Relaxed structures: Fm-3m Cu(110) on R-3m Bi2Se3(0001)

8 cells of Cu(110) on 5 of Bi2Se3(0001), with [001] along [10-10]; the film is strained by +2.7% and +0.6% in the plane and −0.8% along its normal. The learned potential PET-MAD placed the film on the substrate, for up to three pairs of terminations. DFT then relaxed up to 6 Å on each side of the interface, with the rest of the substrate held and the rest of the film rigid, and the same atoms of each slab alone.

The strained slab of Fm-3m Cu(110) alone (Cu80), relaxed in r2SCAN+rVV10:
80
Lattice="0 7.1838 0 -10.3689 -3.5919 0 0 0 24" pbc="T T F"
Cu -8.595 -1.204 6.499
Cu -6.002 -1.204 6.499
Cu -8.594 2.388 6.499
Cu -6.002 2.389 6.499
Cu -3.41 2.388 6.499
Cu -0.817 2.389 6.499
Cu -3.41 5.98 6.499
Cu -0.818 5.979 6.499
Cu -9.891 -3 7.603
Cu -9.89 0.593 7.603
Cu -7.298 0.592 7.602
Cu -4.706 0.592 7.603
Cu -2.114 0.593 7.603
Cu -7.299 4.185 7.603
Cu -4.706 4.184 7.603
Cu -2.114 4.184 7.604
Cu -8.595 -1.203 8.906
Cu -6.002 -1.203 8.907
Cu -8.595 2.389 8.907
Cu -6.003 2.389 8.907
Cu -3.411 2.389 8.907
Cu -0.819 2.389 8.907
Cu -3.41 5.981 8.907
Cu -0.818 5.981 8.907
Cu -9.892 -2.999 10.13
Cu -9.893 0.593 10.13
Cu -7.3 0.593 10.13
Cu -4.708 0.593 10.13
Cu -2.116 0.593 10.13
Cu -7.3 4.185 10.13
Cu -4.708 4.185 10.13
Cu -2.116 4.185 10.13
Cu -8.598 -1.203 11.372
Cu -6.006 -1.203 11.372
Cu -8.598 2.389 11.372
Cu -6.006 2.389 11.372
Cu -3.414 2.389 11.372
Cu -0.822 2.389 11.372
Cu -3.414 5.981 11.372
Cu -0.821 5.981 11.372
Cu -9.896 -2.999 12.62
Cu -9.896 0.593 12.62
Cu -7.303 0.593 12.62
Cu -4.711 0.593 12.62
Cu -2.119 0.593 12.62
Cu -7.303 4.185 12.62
Cu -4.711 4.185 12.62
Cu -2.119 4.185 12.62
Cu -8.598 -1.203 13.846
Cu -6.006 -1.203 13.846
Cu -8.598 2.389 13.846
Cu -6.006 2.389 13.846
Cu -3.413 2.389 13.846
Cu -0.821 2.389 13.846
Cu -3.413 5.981 13.846
Cu -0.821 5.981 13.846
Cu -9.891 -2.999 15.068
Cu -9.891 0.593 15.068
Cu -7.299 0.593 15.068
Cu -4.707 0.593 15.068
Cu -2.115 0.593 15.068
Cu -7.299 4.185 15.068
Cu -4.707 4.185 15.068
Cu -2.115 4.185 15.068
Cu -8.597 -1.205 16.363
Cu -6.005 -1.205 16.363
Cu -8.597 2.387 16.363
Cu -6.005 2.387 16.363
Cu -3.413 2.387 16.363
Cu -0.821 2.387 16.363
Cu -3.413 5.979 16.363
Cu -0.821 5.979 16.363
Cu -9.894 -3.002 17.474
Cu -9.894 0.59 17.474
Cu -7.302 0.59 17.474
Cu -4.71 0.59 17.474
Cu -2.118 0.59 17.474
Cu -7.302 4.182 17.474
Cu -4.71 4.182 17.474
Cu -2.118 4.182 17.474
